Te4Bi3AsSe2 (Cm)

This crystal was built from Te2As2Se (R-3m; itself a constructed crystal) by replacing 75% of the As by P in an ordered pattern, then replacing P by Bi.

Structure relaxed by r2SCAN+D3(BJ) in a DFT program. Relaxed separately: the hybrid HSE06+D3(BJ) and rVV10.

Computing times, on virtual CPUs of a shared AMD EPYC server
Method | k-points | One run
r2SCAN+D3(BJ) | 6×4×6 | 3.3 min on 1 CPU
rVV10 | 6×4×6 | 2.3 min on 1 CPU
r2SCAN+D4+SOC | 6×4×6 | 1.9 min on 4 CPUs
HSE06+D3(BJ) | 4×2×4 | 2.1 min on 2 CPUs
One run is the wall time to compute the 10-atom cell from scratch, at fixed geometry with those k-points, plus any analysis of its bands, orbitals and charges, which differs between methods. Semilocal runs correct the energies, forces and stresses of HSE06+D3(BJ) for a coarse k-mesh, and a single run's time leaves them out.

Spin-orbit coupling is left out of the properties listed below, though the crystal holds Bi and Te. HSE06+D3(BJ): In tests on layered crystals, this functional made a layer's own lattice about 1% too small, and put the layers about 3% too close. The HSE06+D3(BJ) k-mesh is coarse, which can put its gap about 0.05 eV off.

The crystal is monoclinic, Cm (No. 8), with a = 20.539 Å, b = 4.213 Å, c = 7.341 Å, β = 96.9°. Its sites are Bi 2a (0.0855, 0, 0.693), 2a (0.5911, 0, 0.196), 2a (0.4150, 0, 0.802); As 2a (0.9029, 0, 0.312); Se 2a (0.9989, 0, 0.001), 2a (0.4952, 0, 0.493); Te 2a (0.3311, 0, 0.132), 2a (0.8273, 0, 0.589), 2a (0.1766, 0, 0.394), 2a (0.6764, 0, 0.888). Bi has 3 Se at 2.96 to 3.11 and 3 Te at 3.01 to 3.14 Å.

Property | r2SCAN+D3(BJ) | HSE06+D3(BJ) | rVV10
Band gap (eV) | 0.46 | 0.32 | 0.16
Formation energy (eV/atom) | −0.253 | −0.243 | −0.222
Volume per atom (Å³) | 31.54 | 29.18 | 32.61
Harmonic-mean electron mass (m_e) | 0.158 | 0.133 | n/a
Harmonic-mean hole mass (m_e) | 0.35 | 0.12 | n/a
Highest TO phonon at Γ (cm⁻¹) | 184 | n/a | 166

In r2SCAN+D3(BJ) the gap is direct. The hybrid DD-PBE0 in a DFT program has no result, as it needs a permittivity, and no sound one was reached.

At 0 K, r2SCAN+D3(BJ) finds no imaginary vibration at the zone centre.